Relaxed point defects in CeSn3O8 (Immm)

Each is one defect in a periodic cell, named by the atoms that it adds and removes. Nearby atoms may have rearranged, and its site needn't be the most stable one. Unless it was free, the lattice is the bulk crystal's, which may come from another functional.

One O vacancy (Ce4O31Sn12, charge +1, atomic moments summing to 0.8 μB), relaxed in r2SCAN:
47
Lattice="6.6258 0 6.8113 6.6258 0 -6.8113 6.6258 6.9301 0" pbc="T T T"
O 8.133 3.323 -4.827
O 11.72 3.472 -4.765
O 6.624 1.29 -3.368
O 9.935 1.264 -3.405
Sn 6.624 3.439 -3.42
Ce 9.936 3.428 -3.413
O 9.937 5.613 -3.415
O 13.251 5.586 -3.384
Sn 11.58 6.909 -3.403
Sn 14.92 6.909 -3.403
O 8.154 3.49 -2.061
O 11.739 3.34 -2.001
O 1.765 0.071 -1.368
O 11.484 0.071 -1.368
O 11.463 6.876 -1.355
O 15.037 6.876 -1.355
Sn 3.301 0.07 -0.006
Sn 9.948 0.07 -0.005
Ce 13.25 0.063 -0.004
O 3.364 2.197 -0.016
O 6.625 2.191 -0.012
O 9.885 2.197 -0.016
Sn 5.028 3.497 -0.008
Sn 8.221 3.498 -0.008
Sn 11.476 3.591 -0.007
Sn 15.025 3.593 -0.007
O 13.25 4.629 -0.001
O 6.624 4.823 -0.002
O 9.867 4.846 0.004
O 16.634 4.847 0.004
Ce 13.25 6.924 -0.004
O 11.462 6.898 1.345
O 15.038 6.898 1.345
O 1.764 0.082 1.358
O 11.485 0.082 1.358
O 11.742 3.322 1.984
O 8.154 3.472 2.046
O 6.624 1.291 3.379
O 9.939 1.264 3.407
Sn 6.624 3.44 3.405
Ce 9.938 3.428 3.397
O 9.938 5.613 3.396
O 13.25 5.586 3.354
Sn 11.579 6.91 3.394
Sn 14.921 6.91 3.394
O 8.135 3.341 4.811
O 11.72 3.49 4.75

One Ce vacancy (Ce3O32Sn12, charge -3, atomic moments summing to 0.8 μB), loosely relaxed in r2SCAN:
47
Lattice="6.6258 0 6.8113 6.6258 0 -6.8113 6.6258 6.9301 0" pbc="T T T"
O 8.155 3.433 -4.768
O 11.724 3.474 -4.765
O 9.938 1.309 -3.41
Ce 9.938 3.462 -3.41
O 9.935 5.615 -3.411
Sn 11.596 6.924 -3.444
Sn 14.91 6.926 -3.444
O 6.626 1.332 -3.302
O 13.254 5.59 -3.317
O 8.153 3.489 -2.055
O 11.726 3.453 -2.057
O 1.763 0.004 -1.408
O 11.447 6.917 -1.369
O 15.059 6.919 -1.369
O 18.117 6.924 -1.408
O 13.251 2.122 0.003
O 3.341 2.167 -0.011
O 6.626 2.19 -0.015
O 9.915 2.166 -0.01
Sn 11.637 3.368 -0.008
Sn 14.868 3.364 -0.008
Sn 5.012 3.563 -0.003
Sn 8.242 3.559 -0.003
O 13.253 4.736 0.005
O 6.628 4.807 -0.011
O 9.965 4.758 -0.003
O 16.538 4.758 -0.003
Sn 9.807 6.927 -0.006
Ce 13.253 6.928 -0.007
Sn 16.699 6.927 -0.006
O 4.821 0.005 1.357
O 8.433 0.007 1.356
O 8.387 6.929 1.395
O 18.118 6.918 1.395
O 11.724 3.436 2.044
O 8.156 3.471 2.046
O 6.626 1.334 3.305
O 13.254 5.591 3.289
O 9.946 1.308 3.398
Sn 6.627 3.462 3.399
Ce 9.942 3.461 3.403
Sn 13.253 3.462 3.399
O 9.943 5.615 3.397
Sn 11.596 6.927 3.43
Sn 14.91 6.929 3.43
O 8.154 3.45 4.754
O 11.727 3.491 4.757

One Sn vacancy (Ce4O32Sn11, charge -4), loosely relaxed in r2SCAN:
47
Lattice="6.6258 0 6.8113 6.6258 0 -6.8113 6.6258 6.9301 0" pbc="T T T"
Ce 6.627 0.004 -6.794
O 8.269 3.439 -4.95
O 11.639 3.447 -4.727
O 6.629 1.107 -3.403
O 9.92 1.262 -3.389
Ce 9.626 3.465 -3.406
O 13.252 5.506 -3.429
O 9.925 5.668 -3.413
Sn 11.593 6.893 -3.405
Sn 14.913 6.887 -3.405
O 11.643 3.48 -2.093
O 8.259 3.517 -1.87
O 1.778 0.028 -1.353
O 11.477 0.032 -1.353
O 11.475 6.875 -1.352
O 15.03 6.869 -1.353
O 13.256 2.158 -0.15
Sn 11.592 3.462 -0.086
Sn 14.913 3.466 -0.086
O 13.25 4.771 -0.12
Sn 3.314 0.001 -0.007
Sn 9.94 0.001 -0.009
O 3.315 2.1 -0.027
O 9.934 2.1 -0.036
O 9.946 4.832 0.02
O 16.564 4.832 0.012
Ce 13.253 6.928 0.017
O 6.63 2.159 0.114
Sn 4.967 3.466 0.077
Sn 8.286 3.47 0.076
O 6.623 4.776 0.145
O 4.835 0.066 1.353
O 8.42 0.06 1.353
O 8.418 6.895 1.354
O 18.087 6.901 1.353
O 11.611 3.417 1.86
O 8.241 3.452 2.083
Sn 4.967 0.043 3.405
Sn 8.287 0.038 3.406
O 9.955 1.263 3.422
O 6.628 1.425 3.417
Sn 6.628 3.466 3.4
Ce 10.253 3.465 3.404
O 9.96 5.668 3.399
O 13.251 5.824 3.361
O 8.238 3.484 4.719
O 11.619 3.49 4.941

One interstitial O atom (Ce4O33Sn12, charge -2), loosely relaxed in r2SCAN:
49
Lattice="6.6258 0 6.8113 6.6258 0 -6.8113 6.6258 6.9301 0" pbc="T T T"
Ce 13.191 6.879 -6.686
O 8.106 3.42 -4.855
O 11.918 5.051 -4.399
Ce 10.049 3.601 -3.775
Sn 13.171 3.664 -3.464
O 6.622 1.338 -3.41
O 9.974 1.354 -3.4
Sn 6.639 3.47 -3.399
Sn 11.581 6.812 -3.391
Sn 8.368 0.102 -3.304
O 9.737 5.697 -3.303
O 13.5 5.785 -2.734
O 8.269 3.476 -2.167
O 11.63 3.497 -2.085
O 4.752 0.007 -1.361
O 8.555 0.172 -1.27
O 8.322 6.927 -1.253
O 18.096 6.914 -1.298
O 6.694 2.124 -0.246
Ce 13.26 6.871 -0.165
O 3.251 2.109 -0.051
O 13.23 2.142 -0.092
Sn 14.87 3.414 -0.091
Sn 8.271 3.463 -0.127
O 6.597 4.698 -0.14
Sn 5.001 3.364 -0.045
Sn 11.597 3.443 -0.049
O 13.253 4.712 -0.034
O 9.923 4.789 0.048
Sn 9.948 0.035 0.121
O 9.919 2.207 0.089
Sn 9.906 6.911 0.051
O 16.579 4.743 0.157
O 11.506 6.86 1.334
O 8.329 0.026 1.391
O 11.424 0.421 1.409
O 8.385 6.893 1.449
O 5.142 2.742 1.882
O 11.76 3.501 1.999
O 8.056 3.553 1.96
Ce 9.912 3.461 3.235
Sn 4.968 0.057 3.413
O 13.216 5.618 3.436
Sn 8.219 0.072 3.476
O 6.614 1.346 3.53
O 9.908 1.313 3.468
O 9.974 5.663 3.451
O 8.17 3.442 4.682
O 11.649 3.45 4.72

One interstitial O atom (Ce4O33Sn12, charge -1, atomic moments summing to 0.9 μB), loosely relaxed in r2SCAN:
49
Lattice="6.6258 0 6.8113 6.6258 0 -6.8113 6.6258 6.9301 0" pbc="T T T"
Ce 13.182 6.848 -6.633
O 8.105 3.362 -4.814
O 12.598 5.516 -4.311
Ce 9.943 3.519 -3.568
O 9.815 5.682 -3.457
Sn 4.843 0.056 -3.442
Sn 8.358 0.073 -3.352
O 6.593 1.281 -3.409
O 9.981 1.334 -3.418
Sn 13.216 3.593 -3.427
O 13.735 5.58 -2.582
O 8.181 3.457 -2.126
O 11.666 3.546 -2.088
O 11.389 6.9 -1.414
O 8.488 0.286 -1.328
O 8.313 6.884 -1.298
O 18.111 6.904 -1.327
Ce 13.245 6.853 -0.155
O 6.617 2.12 -0.124
O 13.203 2.115 -0.058
Sn 4.954 3.377 -0.054
Sn 8.233 3.438 -0.081
Sn 14.861 3.378 -0.052
O 6.566 4.689 -0.138
Sn 9.906 0.026 0.019
O 3.277 2.095 -0.012
O 9.903 2.204 -0.001
Sn 11.584 3.428 -0.036
O 13.25 4.687 0.022
O 9.909 4.777 0.027
Sn 9.904 6.893 0.005
O 16.54 4.751 0.06
O 8.315 0.012 1.348
O 11.328 0.373 1.346
O 11.494 6.904 1.316
O 8.416 6.917 1.426
O 5.079 3.158 1.968
O 11.709 3.444 2.014
O 8.076 3.52 1.98
Ce 9.884 3.499 3.295
Sn 4.978 0.031 3.402
Sn 8.205 0.035 3.435
O 6.592 1.343 3.429
Sn 13.222 3.45 3.392
O 13.219 5.594 3.392
O 9.985 5.673 3.45
O 9.838 1.326 3.45
O 8.182 3.274 4.729
O 11.647 3.405 4.713

One interstitial Ce atom (Ce5O32Sn12, charge +4), loosely relaxed in r2SCAN:
49
Lattice="6.6258 0 6.8113 6.6258 0 -6.8113 6.6258 6.9301 0" pbc="T T T"
Ce 6.625 0.026 -6.573
O 8.468 3.278 -4.871
O 11.413 3.276 -4.872
O 13.218 5.519 -3.814
O 6.689 1.241 -3.702
Sn 5.011 -0.001 -3.558
Sn 14.857 6.741 -3.379
O 9.94 1.265 -3.259
O 9.941 5.681 -3.187
Ce 9.941 3.593 -2.766
O 7.971 3.41 -2.077
O 11.91 3.408 -2.077
O 11.901 6.813 -1.543
O 14.893 6.828 -1.382
O 18.239 6.829 -1.382
Ce 9.941 6.733 -0.771
O 9.94 4.544 -0.378
O 9.941 2.083 -0.338
O 3.314 2.27 -0.319
Sn 5.043 3.663 -0.189
Sn 14.837 3.664 -0.188
O 16.566 4.832 -0.233
Sn 16.566 6.921 -0.217
O 6.501 2.179 -0.031
O 13.381 2.179 -0.031
Sn 8.212 3.313 -0.018
Sn 11.67 3.314 -0.018
O 6.716 4.759 0.122
O 13.164 4.759 0.123
Ce 6.629 0.026 0.237
O 8.555 0.058 1.29
O 11.326 0.058 1.29
O 1.983 0.208 1.326
O 4.646 0.208 1.327
Sn 3.314 1.761 1.621
O 8.238 3.271 1.982
O 11.642 3.271 1.982
O 13.289 5.519 2.999
O 6.565 1.241 3.109
Sn 6.58 3.37 3.167
Sn 13.3 3.369 3.167
O 9.94 5.6 3.345
Sn 14.87 6.929 3.253
Sn 11.649 6.741 3.432
Ce 9.94 3.397 3.486
O 9.94 1.18 3.738
O 8.057 3.577 4.613
O 11.824 3.576 4.613
O 14.606 6.813 5.268

One interstitial Ce atom (Ce5O32Sn12, charge +3, atomic moments summing to 0.9 μB), loosely relaxed in r2SCAN:
49
Lattice="6.6258 0 6.8113 6.6258 0 -6.8113 6.6258 6.9301 0" pbc="T T T"
Ce 6.655 0.02 -6.578
O 8.466 3.277 -4.874
O 11.415 3.277 -4.874
O 13.228 5.518 -3.823
O 6.688 1.247 -3.706
Sn 5.008 0 -3.561
Sn 14.859 6.749 -3.378
O 9.939 1.263 -3.25
O 9.94 5.701 -3.222
Ce 9.936 3.614 -2.763
O 7.946 3.404 -2.065
O 11.933 3.404 -2.066
O 11.941 6.814 -1.575
O 14.902 6.821 -1.384
O 18.233 6.822 -1.383
Ce 9.94 6.733 -0.774
O 9.941 4.52 -0.357
O 9.942 2.066 -0.325
O 3.314 2.279 -0.308
Sn 5.044 3.657 -0.186
Sn 14.836 3.659 -0.186
O 16.566 4.831 -0.226
Sn 16.567 6.919 -0.21
O 6.496 2.18 -0.027
O 13.387 2.18 -0.026
Sn 8.211 3.306 -0.024
Sn 11.672 3.307 -0.023
O 6.713 4.747 0.131
O 13.168 4.749 0.131
Ce 6.603 0.021 0.227
O 8.547 0.057 1.285
O 11.333 0.057 1.286
O 1.983 0.217 1.352
O 4.649 0.218 1.352
Sn 3.315 1.759 1.63
O 8.23 3.27 1.98
O 11.649 3.269 1.98
O 13.278 5.518 2.988
O 6.566 1.247 3.104
Sn 8.246 0 3.249
Sn 6.577 3.372 3.174
Sn 13.302 3.372 3.175
O 9.941 5.6 3.349
Sn 11.647 6.749 3.434
Ce 9.94 3.399 3.478
O 9.939 1.199 3.72
O 8.061 3.582 4.615
O 11.818 3.582 4.616
O 14.565 6.815 5.235

One interstitial Sn atom (Ce4O32Sn13, charge +4), loosely relaxed in r2SCAN:
49
Lattice="6.6258 0 6.8113 6.6258 0 -6.8113 6.6258 6.9301 0" pbc="T T T"
O 8.105 0.161 -5.442
Sn 6.615 1.621 -5.141
O 7.911 3.226 -4.771
O 11.766 3.348 -4.738
Ce 9.898 3.413 -3.588
O 9.849 5.601 -3.604
O 9.8 1.258 -3.459
Sn 13.237 3.434 -3.329
O 13.239 5.553 -3.291
Sn 11.516 6.72 -3.315
Sn 14.962 6.718 -3.312
O 6.61 1.244 -3.179
Sn 6.613 3.717 -3.08
O 11.602 3.541 -2.095
O 8.268 3.581 -1.988
O 1.937 0.014 -1.446
O 11.287 0.016 -1.446
O 11.359 6.793 -1.313
O 15.117 6.792 -1.311
Ce 6.612 0.042 -0.162
O 13.24 2.148 -0.237
O 6.612 2.198 -0.141
Sn 11.532 3.623 -0.101
Sn 14.946 3.624 -0.101
O 6.612 4.725 0.02
O 13.239 4.753 0.024
Sn 3.247 0.066 0.111
Sn 9.977 0.066 0.112
O 3.241 2.2 0.117
O 9.984 2.2 0.12
Sn 4.955 3.432 0.061
Sn 8.269 3.433 0.062
O 9.874 4.838 0.245
O 16.603 4.84 0.244
O 4.878 0.119 1.321
O 8.346 0.116 1.322
O 11.747 0.163 1.368
O 11.941 3.225 2.039
O 8.085 3.347 2.074
Ce 9.954 3.412 3.222
O 10.004 5.6 3.207
Sn 4.879 0.114 3.312
Sn 8.345 0.111 3.313
O 10.048 1.257 3.351
O 6.613 1.309 3.616
O 13.237 5.742 3.621
O 8.249 3.546 4.714
O 11.583 3.581 4.822
Ce 13.238 6.663 6.075

One interstitial Sn atom (Ce4O32Sn13, charge +2), loosely relaxed in r2SCAN:
49
Lattice="6.6258 0 6.8113 6.6258 0 -6.8113 6.6258 6.9301 0" pbc="T T T"
Ce 9.943 3.273 -4.1
O 9.93 5.645 -3.651
Sn 5.031 0.173 -3.547
O 9.941 1.273 -3.453
Sn 14.914 6.924 -3.363
Sn 6.675 3.552 -3.287
Sn 13.205 3.551 -3.286
O 13.216 5.679 -3.258
O 6.685 1.405 -3.151
O 8.461 3.666 -2.029
O 11.419 3.669 -2.032
Sn 9.935 5.168 -1.711
O 11.246 6.746 -1.445
O 8.64 6.756 -1.432
O 15.123 6.867 -1.362
O 18.006 6.861 -1.362
Ce 13.21 6.925 -0.273
O 6.552 2.184 -0.213
O 13.323 2.185 -0.209
Sn 5.054 3.635 -0.083
Sn 14.825 3.631 -0.081
O 6.767 4.764 -0.07
O 13.115 4.765 -0.07
O 9.941 2.09 0.121
Sn 8.221 3.284 0.086
Sn 11.657 3.29 0.086
Sn 16.565 6.929 0.078
O 9.942 4.693 0.243
O 16.563 4.844 0.191
O 3.315 2.361 0.262
Sn 3.312 0.33 0.418
O 8.27 0.082 1.272
O 11.607 0.07 1.273
O 1.58 0.156 1.422
O 5.047 0.152 1.42
O 5.289 3.536 1.95
O 14.593 3.531 1.953
O 8.047 3.343 2.086
O 11.832 3.348 2.086
Ce 9.94 3.526 3.232
O 9.94 5.692 3.204
Sn 8.228 0.174 3.264
O 9.943 1.308 3.332
Sn 11.593 6.924 3.448
O 13.293 5.681 3.557
O 6.568 1.406 3.66
O 8.22 3.597 4.739
O 11.659 3.601 4.737
Ce 13.292 6.924 6.538

One interstitial Sn atom (Ce4O32Sn13, charge +3, atomic moments summing to 1 μB), loosely relaxed in r2SCAN:
49
Lattice="6.6258 0 6.8113 6.6258 0 -6.8113 6.6258 6.9301 0" pbc="T T T"
Ce 9.939 3.231 -4.123
O 9.939 5.658 -3.648
Sn 5.015 0.184 -3.53
O 9.939 1.253 -3.4
Sn 14.92 6.922 -3.366
Sn 6.677 3.564 -3.305
Sn 13.203 3.565 -3.305
O 13.196 5.703 -3.282
O 6.673 1.401 -3.169
O 8.442 3.671 -2.037
O 11.437 3.671 -2.037
Sn 9.939 5.119 -1.744
O 8.656 6.729 -1.393
O 11.222 6.728 -1.393
O 15.121 6.843 -1.363
O 18.014 6.842 -1.363
O 6.559 2.191 -0.206
O 13.319 2.19 -0.206
Ce 13.22 6.921 -0.238
Sn 5.062 3.625 -0.087
Sn 14.816 3.622 -0.085
O 6.765 4.758 -0.06
O 13.114 4.757 -0.061
Sn 9.942 0.002 0.063
O 9.94 2.129 0.106
Sn 8.217 3.303 0.091
Sn 11.661 3.301 0.091
O 3.314 2.314 0.19
O 9.939 4.751 0.219
O 16.565 4.81 0.185
Sn 3.313 0.294 0.323
O 8.309 0.107 1.295
O 11.573 0.106 1.296
O 1.661 0.148 1.407
O 4.966 0.147 1.406
O 5.297 3.533 1.945
O 14.582 3.531 1.946
O 8.072 3.362 2.094
O 11.807 3.363 2.094
O 9.94 5.673 3.231
Sn 8.238 0.186 3.281
Ce 9.94 3.531 3.269
O 9.939 1.319 3.404
Sn 11.585 6.923 3.446
O 13.31 5.703 3.528
O 6.579 1.403 3.64
O 8.192 3.615 4.732
O 11.688 3.616 4.73
Ce 13.288 6.922 6.575

One interstitial Sn atom (Ce4O32Sn13, charge +1, atomic moments summing to 1 μB), loosely relaxed in r2SCAN:
49
Lattice="6.6258 0 6.8113 6.6258 0 -6.8113 6.6258 6.9301 0" pbc="T T T"
Ce 9.928 3.252 -4.104
O 9.931 5.648 -3.654
Sn 5.025 0.17 -3.545
O 9.942 1.251 -3.417
Sn 14.921 6.92 -3.356
Sn 6.67 3.553 -3.289
Sn 13.202 3.553 -3.296
O 13.217 5.682 -3.265
O 6.685 1.404 -3.159
O 8.458 3.675 -2.029
O 11.428 3.674 -2.027
Sn 9.943 5.156 -1.727
O 11.24 6.735 -1.457
O 8.647 6.74 -1.448
O 15.135 6.858 -1.364
O 17.998 6.854 -1.364
Ce 13.203 6.927 -0.275
O 6.556 2.199 -0.211
O 13.324 2.198 -0.208
Sn 5.063 3.636 -0.068
Sn 14.819 3.636 -0.076
O 6.775 4.757 -0.066
O 13.108 4.755 -0.066
Sn 9.94 -0.001 0.076
O 9.941 2.101 0.112
Sn 8.219 3.293 0.089
Sn 11.661 3.295 0.088
O 3.311 2.349 0.227
O 9.941 4.706 0.231
O 16.566 4.84 0.179
Sn 3.314 0.32 0.393
O 8.286 0.09 1.281
O 11.593 0.082 1.282
O 1.609 0.163 1.437
O 5.018 0.157 1.434
O 5.303 3.543 1.948
O 14.571 3.549 1.946
O 8.051 3.343 2.086
O 11.826 3.347 2.087
Ce 9.937 3.52 3.247
O 9.94 5.684 3.215
Sn 8.232 0.174 3.267
O 9.943 1.305 3.348
O 13.292 5.685 3.549
Sn 11.587 6.922 3.454
O 6.569 1.406 3.654
O 8.204 3.601 4.743
O 11.67 3.605 4.749
Ce 13.304 6.927 6.536

O in place of one Ce atom (Ce3O33Sn12, charge +2, atomic moments summing to 1.6 μB), loosely relaxed in r2SCAN:
48
Lattice="6.6258 0 6.8113 6.6258 0 -6.8113 6.6258 6.9301 0" pbc="T T T"
O 8.127 3.351 -4.768
O 11.727 3.57 -4.811
Sn 4.972 0.052 -3.425
Sn 6.62 3.467 -3.369
Ce 9.935 3.491 -3.446
Sn 13.239 3.539 -3.404
Sn 8.318 0.021 -3.322
O 10.011 1.289 -3.322
O 9.866 5.693 -3.307
O 13.277 5.652 -3.25
O 6.682 1.337 -3.223
O 11.698 3.464 -2.046
O 8.175 3.576 -2.019
O 4.813 0.06 -1.386
O 8.469 6.592 -1.442
O 18.219 6.593 -1.282
O 15.194 6.919 -1.289
O 6.374 5.082 -0.302
Ce 6.64 0.052 -0.155
O 13.273 2.076 -0.12
O 3.22 2.102 0
O 9.994 2.139 0.007
O 6.625 2.366 -0.036
Sn 4.853 3.398 -0.027
Sn 8.375 3.433 -0.018
Sn 11.63 3.466 0
Sn 14.864 3.493 -0.006
O 13.238 4.769 0.002
Sn 9.913 6.923 -0.017
O 9.958 4.792 0.087
O 16.527 4.752 0.104
Sn 16.635 6.924 0.181
O 4.88 0.1 1.266
O 8.335 0.067 1.337
O 11.528 0.018 1.421
O 8.345 6.851 1.37
O 11.765 3.35 2.03
O 8.097 3.617 1.977
Sn 4.997 0.003 3.288
Ce 9.921 3.471 3.326
O 13.228 5.614 3.316
O 9.965 5.68 3.33
Sn 8.226 0.056 3.356
O 9.873 1.323 3.411
O 6.597 1.356 3.417
O 8.157 3.438 4.756
O 11.655 3.482 4.754
O 12.813 6.357 6.267

O in place of one Ce atom (Ce3O33Sn12, charge -2), loosely relaxed in r2SCAN:
48
Lattice="6.6258 0 6.8113 6.6258 0 -6.8113 6.6258 6.9301 0" pbc="T T T"
O 8.07 3.378 -4.779
O 11.787 3.505 -4.833
Ce 9.936 3.472 -3.619
O 9.939 5.625 -3.469
Sn 4.97 0.013 -3.399
Sn 8.344 0.005 -3.388
Sn 6.607 3.443 -3.354
Sn 13.236 3.501 -3.367
O 6.66 1.326 -3.161
O 10.068 1.289 -3.249
O 13.274 5.631 -3.236
O 8.221 3.549 -2.082
O 11.622 3.557 -2.113
O 8.484 6.855 -1.37
O 4.79 0.022 -1.345
O 18.168 6.5 -1.29
O 15.178 6.923 -1.308
O 13.205 2.162 -0.199
O 6.433 4.926 -0.231
Ce 6.631 0.053 -0.136
O 6.618 2.342 -0.097
Sn 4.882 3.509 -0.062
Sn 8.285 3.565 -0.067
Sn 11.65 3.396 -0.048
Sn 14.795 3.359 -0.044
O 13.244 4.805 -0.039
Sn 3.188 0.007 0.063
O 3.288 2.167 0.075
O 9.92 2.156 0.057
O 9.972 4.756 0.127
O 16.465 4.751 0.167
Sn 16.617 6.919 0.209
O 4.884 0.062 1.32
O 8.314 0.068 1.414
O 11.505 0.069 1.449
O 1.787 0.04 1.466
O 11.782 3.435 2.02
O 8.039 3.587 1.953
Ce 9.915 3.466 3.176
O 6.613 1.343 3.428
O 9.919 1.323 3.411
O 10.015 5.631 3.419
O 13.259 5.585 3.357
Sn 11.649 6.904 3.358
Sn 14.914 6.929 3.499
O 8.233 3.508 4.694
O 11.607 3.455 4.712
O 12.858 6.344 6.122

O in place of one Ce atom (Ce3O33Sn12, charge -4), loosely relaxed in r2SCAN:
48
Lattice="6.6258 0 6.8113 6.6258 0 -6.8113 6.6258 6.9301 0" pbc="T T T"
O 11.644 3.318 -4.709
O 8.176 3.491 -4.742
Sn 8.284 0.039 -3.457
Sn 4.964 0.062 -3.461
O 9.94 1.33 -3.394
Sn 13.242 3.502 -3.45
O 9.954 5.67 -3.449
O 6.622 1.372 -3.305
Ce 9.943 3.49 -3.335
O 13.233 5.631 -3.338
O 8.171 3.381 -2.078
O 11.761 3.498 -2.044
O 1.832 0.159 -1.461
O 8.423 0.029 -1.378
O 4.832 0.065 -1.378
O 18.11 6.911 -1.43
O 7.155 5.084 -0.427
O 9.94 2.184 -0.068
Ce 6.624 0.06 -0.016
O 3.305 2.179 -0.041
O 13.255 2.176 0.033
O 6.632 2.295 0.013
Sn 11.681 3.384 0.018
Sn 14.821 3.395 0.009
Sn 4.907 3.495 0.031
Sn 8.342 3.516 -0.013
O 10.052 4.774 -0.049
O 13.248 4.815 0.027
O 16.456 4.769 0.001
Sn 9.785 6.922 -0.019
Sn 16.721 6.923 -0.022
O 6.091 5.022 0.564
O 4.823 0.055 1.345
O 8.431 0.073 1.334
O 1.785 0.047 1.4
O 11.42 0.253 1.412
O 8.174 3.527 2.033
O 11.699 3.514 2.084
O 6.638 1.365 3.283
O 13.273 5.631 3.285
Sn 4.974 0.039 3.424
Sn 8.298 0.052 3.408
O 9.936 1.389 3.402
Sn 13.258 3.504 3.404
O 9.939 5.651 3.38
Ce 9.937 3.513 3.476
O 8.12 3.525 4.75
O 11.757 3.547 4.801

O in place of one Ce atom (Ce3O33Sn12, charge +1, atomic moments summing to 0.8 μB), loosely relaxed in r2SCAN:
48
Lattice="6.6258 0 6.8113 6.6258 0 -6.8113 6.6258 6.9301 0" pbc="T T T"
O 11.732 3.577 -4.792
O 8.124 3.344 -4.75
Sn 8.332 0.013 -3.454
Sn 4.947 0.028 -3.432
Sn 6.618 3.439 -3.359
Ce 9.94 3.465 -3.429
Sn 13.244 3.525 -3.391
O 9.873 5.663 -3.408
O 10.073 1.285 -3.327
O 6.64 1.316 -3.158
O 13.252 5.645 -3.228
O 11.709 3.453 -2.034
O 8.174 3.559 -2.01
O 4.716 0.023 -1.367
O 8.553 0.003 -1.382
O 8.479 6.708 -1.444
O 18.258 6.594 -1.258
Ce 6.617 0.059 -0.273
O 13.253 2.069 -0.166
O 6.389 5.057 -0.246
O 3.257 2.144 0.023
O 9.977 2.136 -0.014
O 6.621 2.374 -0.021
Sn 4.863 3.44 -0.008
Sn 8.362 3.45 0.001
Sn 11.628 3.467 0.016
Sn 14.864 3.465 0.017
O 13.248 4.767 0.003
Sn 3.224 0.008 0.116
Sn 9.97 0.002 0.123
O 9.962 4.774 0.07
O 16.512 4.781 0.077
O 4.932 0.058 1.261
O 8.29 0.067 1.278
O 1.708 0.029 1.381
O 11.493 0.055 1.391
O 11.759 3.359 2.044
O 8.109 3.608 2.003
Sn 8.244 0.027 3.306
O 9.88 1.312 3.344
O 13.26 5.592 3.337
Sn 11.665 6.918 3.289
O 6.624 1.346 3.416
Ce 9.926 3.482 3.359
O 10.036 5.657 3.395
O 8.159 3.434 4.772
O 11.664 3.48 4.769
O 12.802 6.365 6.371

O in place of one Ce atom (Ce3O33Sn12, charge -1, atomic moments summing to 0.9 μB), loosely relaxed in r2SCAN:
48
Lattice="6.6258 0 6.8113 6.6258 0 -6.8113 6.6258 6.9301 0" pbc="T T T"
O 8.105 3.394 -4.763
O 11.767 3.542 -4.839
Ce 9.938 3.494 -3.538
O 9.934 5.643 -3.473
Sn 4.969 0.021 -3.418
Sn 8.355 0.009 -3.405
Sn 6.616 3.446 -3.365
Sn 13.241 3.518 -3.393
O 10.074 1.298 -3.263
O 13.273 5.643 -3.251
O 6.661 1.327 -3.168
O 11.657 3.546 -2.102
O 8.189 3.578 -2.042
O 4.757 0.01 -1.363
O 8.389 6.809 -1.388
O 15.172 6.918 -1.322
O 18.263 6.557 -1.245
Ce 6.607 0.038 -0.167
O 6.397 5.058 -0.229
O 13.219 2.139 -0.146
O 6.619 2.375 -0.071
O 3.262 2.137 0.019
O 9.96 2.1 0.013
Sn 8.366 3.448 -0.04
Sn 11.673 3.379 -0.035
Sn 14.792 3.353 -0.036
Sn 4.853 3.457 -0.047
O 13.248 4.808 -0.019
Sn 9.778 6.906 0.032
O 9.986 4.722 0.084
O 16.473 4.744 0.113
Sn 16.589 6.885 0.194
O 4.864 0.071 1.271
O 11.503 0.035 1.417
O 8.297 0.071 1.388
O 8.397 6.917 1.447
O 11.761 3.421 2.038
O 8.076 3.586 1.96
Sn 5.03 0.006 3.298
Ce 9.927 3.485 3.26
O 13.246 5.601 3.348
O 9.915 1.325 3.405
O 6.613 1.355 3.389
Sn 8.283 0.012 3.457
O 10.053 5.657 3.459
O 8.207 3.515 4.702
O 11.648 3.484 4.744
O 12.84 6.374 6.302

O in place of one Ce atom (Ce3O33Sn12, charge -3, atomic moments summing to 0.9 μB), loosely relaxed in r2SCAN:
48
Lattice="6.6258 0 6.8113 6.6258 0 -6.8113 6.6258 6.9301 0" pbc="T T T"
O 11.67 3.419 -4.749
O 8.181 3.481 -4.731
Sn 8.28 0.034 -3.463
Sn 4.962 0.042 -3.448
O 9.94 1.335 -3.408
Sn 13.248 3.499 -3.437
O 9.943 5.657 -3.436
O 6.616 1.372 -3.291
Ce 9.943 3.491 -3.336
O 13.236 5.63 -3.327
O 11.753 3.496 -2.051
O 8.159 3.445 -2.036
O 1.795 0.048 -1.439
O 8.42 0.047 -1.378
O 4.827 0.064 -1.364
O 18.117 6.9 -1.425
O 7.109 5.122 -0.471
Ce 6.626 0.075 -0.017
O 3.286 2.167 -0.049
O 9.967 2.168 -0.049
O 13.254 2.172 0.031
O 6.628 2.37 0.021
Sn 11.692 3.394 0.019
Sn 14.813 3.396 0.015
Sn 4.869 3.492 0.021
Sn 8.383 3.496 0.005
O 10.042 4.764 -0.03
O 13.252 4.825 0.029
O 16.463 4.764 -0.013
Sn 9.796 6.925 -0.007
Sn 16.71 6.925 -0.036
O 6.143 5.102 0.53
O 4.828 0.07 1.341
O 8.432 0.083 1.324
O 1.768 0.014 1.388
O 11.456 0.097 1.398
O 8.171 3.562 2.023
O 11.697 3.491 2.091
O 6.638 1.37 3.275
O 13.269 5.63 3.274
Sn 4.974 0.033 3.425
Sn 8.293 0.039 3.405
O 9.938 1.363 3.398
Sn 13.257 3.501 3.408
O 9.939 5.65 3.377
Ce 9.939 3.512 3.476
O 8.131 3.507 4.749
O 11.756 3.583 4.815
